Relaxed structures: Fm-3m NiSi2(110) on P6/mmm YSi2(10-10)

5 cells of NiSi2(110) on 6 of YSi2(10-10), with [1-1-1] along [1-216]; the film is strained by −0.1% and −4.9% in the plane and +2.2% along its normal. The learned potential PET-MAD placed the film on the substrate, for up to three pairs of terminations. DFT then relaxed up to 6 Å on each side of the interface, with the rest of the substrate held and the rest of the film rigid, and the same atoms of each slab alone.

The strained slab of Fm-3m NiSi2(110) alone (35 Ni and 70 Si atoms), relaxed in r2SCAN+rVV10:
105
Lattice="7.9507 4.0667 0 -7.9507 8.1334 0 0 0 25.6" pbc="T T F"
Ni -0.531 1.47 7.025
Si 1.577 2.449 6.974
Si -1.05 3.745 6.974
Si 5.311 4.558 6.974
Ni 1.059 4.724 7.025
Si -3.193 4.889 6.974
Si 3.167 5.703 6.974
Si -5.82 6.185 6.974
Si 0.541 6.998 6.974
Ni -3.711 7.164 7.025
Ni 2.649 7.977 7.025
Si -1.603 8.143 6.974
Si -4.23 9.438 6.974
Ni -2.121 10.417 7.025
Si -0.013 11.396 6.974
Si 0.603 0.864 8.88
Si -1.666 2.075 8.88
Si 4.694 2.888 8.88
Si 2.193 4.118 8.88
Si -0.076 5.328 8.88
Si -2.577 6.558 8.88
Si 3.783 7.371 8.88
Si -4.846 7.768 8.88
Si 1.514 8.582 8.88
Si -0.987 9.811 8.88
Ni 2.649 1.876 9.022
Ni -2.122 4.316 9.022
Ni 4.239 5.13 9.022
Ni -0.532 7.57 9.022
Ni 1.059 10.823 9.022
Ni -0.532 1.469 10.871
Si 1.504 2.482 10.879
Si -0.978 3.709 10.879
Si 5.383 4.522 10.879
Ni 1.058 4.722 10.871
Si -3.266 4.922 10.879
Si 3.094 5.735 10.879
Si -5.749 6.149 10.879
Si 0.612 6.962 10.879
Ni -3.712 7.162 10.871
Ni 2.648 7.975 10.871
Si -1.676 8.175 10.879
Si -4.158 9.402 10.879
Ni -2.122 10.415 10.871
Si -0.086 11.428 10.879
Si 0.612 0.87 12.802
Ni 2.647 1.873 12.802
Si -1.677 2.065 12.803
Si 4.684 2.878 12.803
Si 2.202 4.123 12.802
Ni -2.123 4.314 12.802
Ni 4.237 5.127 12.802
Si -0.087 5.319 12.803
Si -2.568 6.563 12.802
Si 3.792 7.376 12.802
Ni -0.533 7.567 12.802
Si -4.857 7.759 12.803
Si 1.503 8.572 12.803
Si -0.978 9.816 12.802
Ni 1.057 10.82 12.802
Ni -0.532 1.469 14.713
Si 1.491 2.482 14.713
Si -0.962 3.709 14.714
Si 5.399 4.522 14.714
Ni 1.058 4.722 14.713
Si -3.28 4.922 14.713
Si 3.081 5.736 14.713
Si -5.732 6.149 14.714
Si 0.628 6.963 14.714
Ni -3.712 7.162 14.713
Ni 2.648 7.976 14.713
Si -1.69 8.176 14.713
Si -4.142 9.403 14.714
Ni -2.122 10.416 14.713
Si -0.1 11.429 14.713
Ni 2.649 1.879 16.544
Ni -2.121 4.319 16.544
Ni 4.239 5.132 16.544
Ni -0.531 7.572 16.544
Ni 1.059 10.825 16.544
Si 0.621 0.87 16.696
Si -1.682 2.075 16.698
Si 4.679 2.888 16.698
Si 2.211 4.123 16.696
Si -0.092 5.328 16.698
Si -2.559 6.563 16.696
Si 3.801 7.377 16.696
Si -4.862 7.768 16.698
Si 1.498 8.582 16.698
Si -0.969 9.816 16.696
Ni -0.529 1.477 18.526
Ni 1.062 4.73 18.526
Ni -3.709 7.17 18.526
Ni 2.652 7.984 18.526
Ni -2.119 10.424 18.526
Si 1.572 2.445 18.628
Si -1.039 3.761 18.631
Si 5.321 4.574 18.631
Si -3.199 4.885 18.628
Si 3.162 5.698 18.628
Si -5.81 6.201 18.631
Si 0.551 7.014 18.631
Si -1.608 8.138 18.628
Si -4.22 9.454 18.631
Si -0.018 11.391 18.628
